Relaxed surfaces of Ti2S3 (P63/mmc)

Miller indices refer to the conventional cell with roughly a = 3.4 Å, c = 17.4 Å. A slab's termination, or an adsorbate's site, needn't be the most stable one. Unless it was free, the lattice is the bulk crystal's, which may come from another functional.

A (0001) slab (6 S and 4 Ti atoms), relaxed in r2SCAN+rVV10:
10
Lattice="3.4168 0 0 -1.7084 2.959 0 0 0 29.4391" pbc="T T F"
S 0 1.973 7.342
Ti 0 0 8.683
S 1.708 0.986 10.305
Ti 0 0 11.922
S 0 1.973 13.262
S 1.708 0.986 16.177
Ti 0 0 17.517
S 0 1.973 19.134
Ti 0 0 20.756
S 1.708 0.986 22.096
